Relaxed structures from a DFT study of Al on Si's site at the antiphase boundary on (110) in SiC (F-43m)

They can include metastable forms and reference structures, such as a clean host or a free molecule. Learned potentials proposed many of the starting structures, and made any amorphous part.

A guest at one site (AlC176Si175, charge -1), relaxed in r2SCAN:
352
Lattice="6.1609 -8.7129 0 6.1609 8.7129 0 0 0 34.0665" pbc="T T T"
Si 4.625 -6.329 0.678
Si 7.701 -6.345 0.675
C 6.162 -5.24 0.678
Si 1.54 -1.97 0.669
Si 4.619 -1.973 0.668
Si 7.701 -1.976 0.678
Si 10.783 -1.973 0.668
C 3.088 -0.891 0.663
C 6.162 -0.884 0.675
C 9.241 -0.884 0.675
Si 4.617 2.384 0.678
Si 7.701 2.385 0.676
C 3.08 3.473 0.678
C 6.161 3.474 0.677
C 9.242 3.474 0.677
C 6.154 7.822 0.663
C 1.54 1.244 2.134
Si 6.173 -8.502 2.211
Si 3.08 -4.143 2.225
Si 6.151 -4.149 2.238
Si 9.251 -4.149 2.238
C 7.701 -3.061 2.206
C 4.615 -3.049 2.196
Si 3.068 0.21 2.211
Si 6.157 0.211 2.224
Si 9.246 0.211 2.224
C 4.62 1.297 2.206
C 7.701 1.295 2.205
C 10.783 1.297 2.206
Si 6.161 4.57 2.225
C 4.627 5.664 2.196
C 7.701 5.657 2.203
Si 4.624 -6.311 3.74
Al 7.701 -6.329 3.74
Si 1.54 -1.963 3.738
Si 4.614 -1.966 3.738
Si 7.701 -1.973 3.739
Si 10.788 -1.966 3.738
Si 4.618 2.402 3.74
Si 7.701 2.39 3.739
C 6.092 -5.19 3.778
C 3.079 -0.88 3.773
C 6.161 -0.884 3.774
C 9.242 -0.884 3.774
C 3.15 3.523 3.778
C 6.173 3.473 3.775
C 9.23 3.473 3.775
C 6.162 7.833 3.773
Si 6.172 -8.503 5.338
Si 3.08 -4.138 5.323
Si 6.149 -4.141 5.313
Si 9.254 -4.141 5.313
C 7.701 -3.062 5.253
C 4.612 -3.047 5.261
Si 3.07 0.21 5.338
Si 6.157 0.215 5.324
Si 9.246 0.215 5.324
C 1.54 1.239 5.331
C 4.62 1.294 5.253
C 7.701 1.293 5.253
C 10.783 1.294 5.253
Si 6.162 4.575 5.323
C 4.629 5.666 5.261
C 7.701 5.655 5.254
Si 4.624 -6.336 6.77
Si 7.701 -6.343 6.781
Si 1.54 -1.978 6.779
Si 4.622 -1.981 6.782
Si 7.701 -1.983 6.771
Si 10.78 -1.981 6.782
Si 4.617 2.377 6.77
Si 7.701 2.377 6.772
C 6.16 -5.242 6.908
C 3.09 -0.9 6.923
C 6.162 -0.888 6.91
C 9.24 -0.888 6.91
C 3.081 3.471 6.908
C 6.161 3.468 6.908
C 9.242 3.469 6.908
C 6.152 7.813 6.923
C 6.163 -4.561 8.399
C 3.079 -0.198 8.402
C 6.161 -0.2 8.397
C 9.241 -0.2 8.397
C 3.079 4.152 8.399
C 6.16 4.155 8.396
C 9.243 4.155 8.396
C 6.162 8.515 8.402
Si 4.626 -3.466 8.522
Si 7.701 -3.466 8.519
Si 1.54 0.906 8.531
Si 4.619 0.895 8.52
Si 7.701 0.894 8.52
Si 10.783 0.895 8.52
Si 4.616 5.247 8.522
Si 7.701 5.249 8.52
Si 6.163 -5.658 9.973
Si 3.08 -1.298 9.973
Si 6.161 -1.301 9.97
Si 9.241 -1.301 9.97
Si 3.078 3.055 9.973
Si 6.16 3.056 9.97
Si 9.242 3.056 9.97
Si 6.162 7.415 9.973
C 4.62 -2.382 10.052
C 7.701 -2.382 10.051
C 1.54 1.974 10.068
C 4.621 1.974 10.052
C 7.701 1.975 10.051
C 10.782 1.974 10.052
C 4.621 6.331 10.052
C 7.701 6.331 10.052
C 6.161 -4.56 11.531
C 3.081 -0.205 11.533
C 6.161 -0.204 11.529
C 9.241 -0.204 11.529
C 3.081 4.153 11.531
C 6.161 4.152 11.529
C 9.241 4.152 11.529
C 6.161 8.508 11.533
Si 4.621 -3.473 11.56
Si 7.701 -3.473 11.559
Si 1.54 0.882 11.568
Si 4.62 0.883 11.56
Si 7.701 0.883 11.559
Si 10.782 0.883 11.56
Si 4.621 5.24 11.56
Si 7.701 5.24 11.559
Si 6.161 -5.653 13.078
C 4.621 -2.385 13.099
C 7.701 -2.385 13.098
Si 3.081 -1.297 13.078
Si 6.161 -1.297 13.076
Si 9.241 -1.297 13.076
C 1.54 1.972 13.104
C 4.621 1.972 13.099
C 7.701 1.972 13.098
C 10.782 1.972 13.099
Si 3.08 3.06 13.078
Si 6.161 3.06 13.076
Si 9.241 3.06 13.076
C 4.621 6.328 13.099
C 7.701 6.328 13.099
Si 6.161 7.416 13.078
C 6.161 -4.562 14.626
Si 4.621 -3.472 14.629
Si 7.701 -3.472 14.628
C 3.08 -0.206 14.627
C 6.161 -0.206 14.625
C 9.241 -0.206 14.625
Si 1.54 0.884 14.631
Si 4.62 0.884 14.628
Si 7.701 0.884 14.628
Si 10.782 0.884 14.628
C 3.08 4.151 14.626
C 6.161 4.151 14.625
C 9.241 4.151 14.625
Si 4.621 5.24 14.629
Si 7.701 5.24 14.628
C 6.161 8.507 14.627
Si 6.161 -5.652 16.167
C 4.621 -2.385 16.169
C 7.701 -2.384 16.169
Si 3.08 -1.296 16.167
Si 6.161 -1.296 16.166
Si 9.241 -1.296 16.166
C 1.54 1.972 16.171
C 4.621 1.972 16.169
C 7.701 1.972 16.169
C 10.782 1.972 16.169
Si 3.08 3.061 16.167
Si 6.161 3.061 16.166
Si 9.241 3.061 16.166
C 4.621 6.328 16.169
C 7.701 6.328 16.169
Si 6.161 7.417 16.167
C 6.161 -4.562 17.713
Si 4.621 -3.473 17.704
Si 7.701 -3.472 17.704
C 3.08 -0.206 17.713
C 6.161 -0.206 17.713
C 9.241 -0.206 17.713
Si 1.54 0.884 17.705
Si 4.621 0.884 17.704
Si 7.701 0.884 17.703
Si 10.782 0.884 17.704
C 3.08 4.151 17.713
C 6.161 4.15 17.713
C 9.241 4.15 17.713
Si 4.621 5.24 17.704
Si 7.701 5.24 17.704
C 6.161 8.507 17.713
C 4.621 -2.385 19.24
C 7.701 -2.385 19.24
C 1.54 1.971 19.24
C 4.621 1.971 19.24
C 7.701 1.971 19.239
C 10.782 1.971 19.24
C 4.621 6.328 19.24
C 7.701 6.328 19.24
Si 6.161 -5.653 19.255
Si 3.08 -1.297 19.255
Si 6.161 -1.297 19.255
Si 9.241 -1.297 19.255
Si 3.08 3.059 19.255
Si 6.161 3.059 19.255
Si 9.241 3.059 19.255
Si 6.161 7.416 19.255
C 6.161 -4.561 20.808
Si 4.621 -3.474 20.772
Si 7.701 -3.474 20.772
C 3.08 -0.205 20.808
C 6.161 -0.205 20.808
C 9.241 -0.205 20.808
Si 1.54 0.883 20.772
Si 4.621 0.883 20.772
Si 7.701 0.883 20.772
Si 10.782 0.883 20.772
C 3.081 4.152 20.808
C 6.161 4.152 20.808
C 9.241 4.152 20.808
Si 4.621 5.239 20.772
Si 7.701 5.239 20.772
C 6.161 8.508 20.808
C 4.621 -2.383 22.285
C 7.701 -2.383 22.285
C 1.54 1.973 22.285
C 4.621 1.973 22.285
C 7.701 1.973 22.285
C 10.782 1.973 22.285
C 4.621 6.33 22.285
C 7.701 6.33 22.285
Si 6.161 -5.657 22.36
Si 3.081 -1.301 22.36
Si 6.161 -1.301 22.36
Si 9.242 -1.301 22.36
Si 3.08 3.055 22.36
Si 6.161 3.055 22.36
Si 9.241 3.055 22.36
Si 6.161 7.412 22.36
Si 4.621 -3.464 23.811
Si 7.701 -3.464 23.811
Si 1.54 0.892 23.811
Si 4.621 0.892 23.811
Si 7.701 0.892 23.811
Si 10.782 0.892 23.811
Si 4.621 5.249 23.811
Si 7.701 5.249 23.811
C 6.161 -4.558 23.939
C 3.081 -0.202 23.939
C 6.161 -0.202 23.939
C 9.242 -0.202 23.939
C 3.081 4.154 23.939
C 6.161 4.154 23.939
C 9.242 4.154 23.939
C 6.161 8.511 23.939
C 6.161 -5.246 25.425
C 3.081 -0.89 25.425
C 6.161 -0.89 25.426
C 9.242 -0.89 25.426
C 3.081 3.466 25.425
C 6.161 3.466 25.425
C 9.242 3.466 25.425
C 6.161 7.822 25.425
Si 4.621 -6.34 25.558
Si 7.701 -6.34 25.557
Si 1.54 -1.984 25.558
Si 4.621 -1.984 25.558
Si 7.701 -1.984 25.559
Si 10.782 -1.984 25.558
Si 4.621 2.373 25.558
Si 7.701 2.373 25.559
Si 6.161 -8.504 27.008
Si 3.081 -4.148 27.009
Si 6.161 -4.147 27.009
Si 9.242 -4.147 27.009
Si 3.081 0.209 27.008
Si 6.161 0.209 27.01
Si 9.242 0.209 27.01
Si 6.161 4.565 27.009
C 4.621 -3.065 27.079
C 7.701 -3.065 27.08
C 1.54 1.291 27.077
C 4.621 1.291 27.08
C 7.701 1.291 27.08
C 10.782 1.291 27.08
C 4.621 5.648 27.079
C 7.701 5.647 27.079
Si 4.621 -6.331 28.598
Si 7.701 -6.331 28.594
C 6.161 -5.243 28.556
Si 1.54 -1.975 28.597
Si 4.621 -1.974 28.597
Si 7.701 -1.974 28.598
Si 10.782 -1.974 28.597
C 3.081 -0.888 28.555
C 6.161 -0.887 28.557
C 9.242 -0.887 28.557
Si 4.621 2.382 28.598
Si 7.701 2.382 28.598
C 3.081 3.469 28.556
C 6.161 3.469 28.557
C 9.242 3.469 28.557
C 6.161 7.825 28.555
Si 6.162 -8.507 30.113
Si 3.081 -4.151 30.115
Si 6.161 -4.151 30.115
Si 9.241 -4.151 30.115
C 4.621 -3.063 30.124
C 7.701 -3.062 30.126
Si 3.08 0.205 30.113
Si 6.161 0.206 30.116
Si 9.242 0.206 30.116
C 1.54 1.293 30.118
C 4.621 1.294 30.126
C 7.701 1.294 30.127
C 10.782 1.294 30.126
Si 6.161 4.562 30.115
C 7.701 5.65 30.125
C 4.621 5.65 30.124
C 3.081 -0.886 31.649
C 6.16 7.827 31.649
Si 4.622 -6.331 31.667
Si 7.701 -6.332 31.658
C 6.162 -5.241 31.651
Si 1.54 -1.975 31.665
Si 4.621 -1.976 31.666
Si 7.701 -1.975 31.668
Si 10.781 -1.976 31.666
C 6.161 -0.885 31.654
C 9.241 -0.885 31.654
Si 4.62 2.382 31.667
Si 7.701 2.382 31.667
C 3.08 3.471 31.651
C 6.161 3.471 31.653
C 9.242 3.471 31.653
Si 6.164 -8.506 33.2
Si 3.082 -4.151 33.204
Si 6.163 -4.155 33.207
Si 9.24 -4.155 33.207
C 4.624 -3.066 33.194
C 7.701 -3.063 33.199
Si 3.078 0.207 33.2
Si 6.16 0.207 33.205
Si 9.242 0.207 33.205
C 1.54 1.297 33.178
C 4.621 1.295 33.198
C 7.701 1.296 33.199
C 10.782 1.295 33.198
Si 6.16 4.562 33.204
C 4.618 5.647 33.194
C 7.701 5.649 33.195

A guest at one site (AlC176Si175, charge -1), relaxed in r2SCAN:
352
Lattice="6.1609 -8.7129 0 6.1609 8.7129 0 0 0 34.0665" pbc="T T T"
C 6.161 7.782 0.604
Si 4.61 -6.327 0.684
Si 7.712 -6.327 0.684
C 6.161 -5.239 0.677
Si 1.528 -1.969 0.661
Si 4.616 -1.97 0.673
Si 7.705 -1.97 0.673
Si 10.794 -1.969 0.661
C 3.08 -0.882 0.677
C 6.161 -0.884 0.677
C 9.242 -0.882 0.677
Si 4.621 2.39 0.674
Si 7.701 2.39 0.675
C 3.088 3.487 0.668
C 6.161 3.479 0.676
C 9.234 3.487 0.668
Al 6.161 -8.506 2.227
Si 6.161 -4.15 2.222
Si 3.074 -4.142 2.223
Si 9.248 -4.142 2.223
C 4.62 -3.059 2.206
C 7.701 -3.059 2.206
Si 3.077 0.226 2.222
Si 6.161 0.213 2.222
Si 9.245 0.226 2.222
C 1.61 1.347 2.205
C 4.633 1.297 2.206
C 7.689 1.297 2.206
C 10.711 1.347 2.205
Si 6.161 4.575 2.222
C 4.622 5.659 2.207
C 7.699 5.659 2.207
Si 4.61 -6.327 3.725
Si 7.712 -6.327 3.725
Si 4.616 -1.969 3.737
Si 7.705 -1.969 3.737
Si 4.621 2.391 3.736
Si 7.701 2.39 3.736
C 6.161 -5.241 3.775
Si 1.528 -1.969 3.753
Si 10.793 -1.97 3.753
C 3.079 -0.884 3.776
C 6.161 -0.885 3.776
C 9.242 -0.884 3.776
C 3.087 3.484 3.785
C 6.161 3.476 3.777
C 9.235 3.484 3.785
C 6.161 7.778 3.859
Si 6.161 -8.514 5.327
Si 3.08 -4.147 5.331
Si 6.161 -4.147 5.32
Si 9.242 -4.146 5.331
C 4.621 -3.063 5.255
C 7.701 -3.063 5.255
Si 3.077 0.214 5.321
Si 6.161 0.213 5.322
Si 9.245 0.213 5.321
C 1.54 1.295 5.253
C 4.621 1.295 5.253
C 7.701 1.295 5.253
C 10.782 1.295 5.253
Si 6.161 4.57 5.329
C 4.613 5.64 5.269
C 7.709 5.64 5.269
Si 4.624 -6.343 6.772
Si 7.698 -6.343 6.772
Si 1.538 -1.979 6.777
Si 4.62 -1.981 6.773
Si 7.702 -1.981 6.773
Si 10.784 -1.979 6.777
Si 4.619 2.374 6.774
Si 7.702 2.374 6.774
C 6.161 -5.246 6.909
C 3.081 -0.888 6.91
C 6.161 -0.889 6.91
C 9.241 -0.888 6.91
C 3.076 3.462 6.915
C 6.161 3.464 6.913
C 9.245 3.462 6.915
C 6.161 7.831 6.93
C 6.161 -4.559 8.396
C 3.08 -0.201 8.398
C 6.161 -0.202 8.397
C 9.242 -0.201 8.398
C 3.08 4.154 8.399
C 6.161 4.155 8.398
C 9.242 4.154 8.399
C 6.161 8.509 8.413
Si 4.621 -3.464 8.52
Si 7.701 -3.464 8.52
Si 1.537 0.892 8.524
Si 4.62 0.892 8.521
Si 7.702 0.892 8.521
Si 10.784 0.892 8.524
Si 4.62 5.251 8.522
Si 7.702 5.251 8.522
Si 6.161 -5.657 9.972
Si 3.08 -1.301 9.972
Si 6.161 -1.301 9.971
Si 9.242 -1.301 9.972
Si 3.08 3.056 9.973
Si 6.161 3.056 9.972
Si 9.242 3.056 9.973
Si 6.161 7.411 9.979
C 4.621 -2.383 10.051
C 7.701 -2.383 10.051
C 1.541 1.975 10.054
C 4.621 1.974 10.052
C 7.701 1.974 10.052
C 10.781 1.975 10.054
C 4.62 6.329 10.055
C 7.701 6.329 10.055
C 6.161 -4.561 11.53
C 3.08 -0.205 11.53
C 6.161 -0.205 11.529
C 9.241 -0.205 11.53
C 3.08 4.151 11.531
C 6.161 4.151 11.531
C 9.241 4.151 11.531
C 6.161 8.508 11.534
Si 4.621 -3.474 11.56
Si 7.701 -3.474 11.56
Si 1.54 0.883 11.562
Si 4.621 0.882 11.56
Si 7.701 0.882 11.56
Si 10.782 0.883 11.562
Si 4.62 5.238 11.562
Si 7.701 5.238 11.562
Si 6.161 -5.653 13.078
C 4.621 -2.385 13.098
C 7.701 -2.385 13.098
Si 3.08 -1.297 13.078
Si 6.161 -1.297 13.077
Si 9.241 -1.297 13.078
C 1.54 1.971 13.099
C 4.621 1.971 13.098
C 7.701 1.971 13.098
C 10.782 1.971 13.099
Si 3.08 3.059 13.078
Si 6.161 3.059 13.078
Si 9.241 3.059 13.078
C 4.621 6.327 13.099
C 7.701 6.327 13.099
Si 6.161 7.416 13.08
C 6.161 -4.563 14.625
Si 4.621 -3.473 14.629
Si 7.701 -3.473 14.629
C 3.08 -0.206 14.625
C 6.161 -0.206 14.625
C 9.241 -0.206 14.625
Si 1.54 0.884 14.63
Si 4.621 0.883 14.629
Si 7.701 0.883 14.629
Si 10.782 0.884 14.63
C 6.161 4.15 14.625
C 3.08 4.15 14.626
C 9.241 4.15 14.626
Si 4.621 5.24 14.63
Si 7.701 5.24 14.63
C 6.161 8.507 14.627
Si 6.161 -5.652 16.167
C 4.621 -2.385 16.169
C 7.701 -2.385 16.169
Si 3.08 -1.296 16.167
Si 6.161 -1.296 16.166
Si 9.241 -1.296 16.167
C 1.54 1.972 16.169
C 4.621 1.971 16.169
C 7.701 1.971 16.169
C 10.782 1.971 16.169
Si 3.08 3.06 16.167
Si 6.161 3.06 16.167
Si 9.241 3.06 16.167
C 4.621 6.328 16.169
C 7.701 6.328 16.169
Si 6.161 7.417 16.167
C 6.161 -4.563 17.712
Si 4.621 -3.473 17.704
Si 7.701 -3.473 17.704
C 3.08 -0.206 17.712
C 6.161 -0.206 17.712
C 9.241 -0.206 17.712
Si 1.54 0.884 17.705
Si 4.621 0.883 17.704
Si 7.701 0.884 17.704
Si 10.782 0.884 17.705
C 3.08 4.15 17.712
C 6.161 4.15 17.712
C 9.241 4.15 17.712
Si 4.621 5.24 17.705
Si 7.701 5.24 17.705
C 6.161 8.507 17.713
C 4.621 -2.385 19.239
C 7.701 -2.385 19.239
C 1.54 1.971 19.239
C 4.621 1.971 19.239
C 7.701 1.971 19.239
C 10.782 1.971 19.239
C 4.621 6.327 19.239
C 7.701 6.327 19.239
Si 6.161 -5.654 19.256
Si 3.08 -1.297 19.256
Si 6.161 -1.297 19.256
Si 9.241 -1.297 19.256
Si 3.08 3.059 19.256
Si 6.161 3.059 19.256
Si 9.241 3.059 19.256
Si 6.161 7.416 19.256
C 6.161 -4.561 20.807
Si 4.621 -3.474 20.773
Si 7.701 -3.474 20.773
C 3.08 -0.205 20.807
C 6.161 -0.205 20.808
C 9.241 -0.205 20.807
Si 1.54 0.882 20.773
Si 4.621 0.882 20.773
Si 7.701 0.882 20.773
Si 10.782 0.882 20.773
C 3.081 4.152 20.807
C 6.161 4.152 20.807
C 9.241 4.152 20.807
Si 4.621 5.239 20.773
Si 7.701 5.239 20.773
C 6.161 8.508 20.807
C 4.621 -2.383 22.285
C 7.701 -2.383 22.285
C 1.54 1.974 22.284
C 4.621 1.973 22.285
C 7.701 1.973 22.285
C 10.782 1.974 22.284
C 4.621 6.33 22.284
C 7.701 6.33 22.284
Si 6.161 -5.657 22.361
Si 3.08 -1.301 22.361
Si 6.161 -1.301 22.361
Si 9.242 -1.301 22.361
Si 3.08 3.055 22.361
Si 6.161 3.055 22.361
Si 9.241 3.055 22.361
Si 6.161 7.412 22.36
Si 4.621 -3.464 23.812
Si 7.701 -3.464 23.812
Si 1.54 0.893 23.811
Si 4.621 0.892 23.812
Si 7.701 0.892 23.812
Si 10.782 0.893 23.811
Si 4.621 5.249 23.811
Si 7.701 5.249 23.811
C 6.161 -4.558 23.939
C 3.08 -0.202 23.939
C 6.161 -0.202 23.939
C 9.242 -0.202 23.939
C 3.081 4.154 23.938
C 6.161 4.154 23.939
C 9.241 4.154 23.938
C 6.161 8.511 23.937
C 6.161 -5.246 25.425
C 3.08 -0.89 25.425
C 6.161 -0.89 25.425
C 9.241 -0.89 25.425
C 3.08 3.466 25.424
C 6.161 3.466 25.425
C 9.242 3.466 25.424
C 6.161 7.823 25.422
Si 4.621 -6.339 25.558
Si 7.701 -6.34 25.558
Si 1.54 -1.983 25.558
Si 4.621 -1.983 25.559
Si 7.701 -1.983 25.559
Si 10.782 -1.983 25.558
Si 4.621 2.373 25.559
Si 7.701 2.373 25.559
Si 6.161 -8.503 27.006
Si 3.081 -4.147 27.009
Si 6.161 -4.147 27.011
Si 9.241 -4.147 27.009
Si 3.08 0.21 27.01
Si 6.161 0.21 27.011
Si 9.242 0.21 27.01
Si 6.161 4.566 27.009
C 4.621 -3.064 27.08
C 7.701 -3.064 27.08
C 1.54 1.292 27.078
C 4.621 1.292 27.079
C 7.701 1.292 27.079
C 10.782 1.292 27.078
C 4.621 5.648 27.077
C 7.701 5.648 27.077
C 6.161 7.826 28.549
Si 4.621 -6.33 28.598
Si 7.701 -6.33 28.598
C 6.161 -5.242 28.557
Si 1.54 -1.974 28.596
Si 4.62 -1.973 28.599
Si 7.701 -1.973 28.599
Si 10.782 -1.974 28.596
C 3.08 -0.886 28.556
C 6.161 -0.886 28.557
C 9.242 -0.886 28.556
Si 4.62 2.383 28.598
Si 7.701 2.383 28.598
C 3.08 3.47 28.555
C 6.161 3.47 28.555
C 9.242 3.47 28.555
Si 6.161 -8.507 30.107
Si 3.081 -4.151 30.115
Si 6.161 -4.15 30.117
Si 9.241 -4.151 30.115
C 4.621 -3.061 30.126
C 7.701 -3.061 30.126
Si 3.079 0.207 30.116
Si 6.161 0.207 30.116
Si 9.243 0.207 30.116
C 1.54 1.295 30.123
C 4.62 1.295 30.125
C 7.701 1.295 30.125
C 10.782 1.295 30.123
Si 6.161 4.563 30.114
C 4.62 5.65 30.122
C 7.702 5.65 30.122
C 3.078 3.47 31.649
C 9.244 3.469 31.649
C 6.161 7.832 31.633
Si 4.622 -6.334 31.669
Si 7.699 -6.333 31.669
C 6.161 -5.241 31.654
Si 1.537 -1.972 31.662
Si 4.62 -1.972 31.668
Si 7.702 -1.972 31.668
Si 10.784 -1.972 31.662
C 3.08 -0.883 31.653
C 6.161 -0.882 31.654
C 9.241 -0.883 31.653
Si 4.619 2.383 31.666
Si 7.702 2.383 31.666
C 6.161 3.471 31.651
Si 6.161 -8.52 33.203
Si 6.161 -4.152 33.207
Si 3.078 -4.148 33.197
Si 9.244 -4.148 33.197
C 4.621 -3.06 33.198
C 7.701 -3.06 33.198
Si 3.076 0.208 33.207
Si 6.161 0.209 33.205
Si 9.245 0.208 33.207
C 1.539 1.296 33.199
C 4.621 1.297 33.199
C 7.701 1.297 33.199
C 10.782 1.296 33.199
Si 6.161 4.567 33.199
C 4.614 5.645 33.186
C 7.708 5.645 33.186
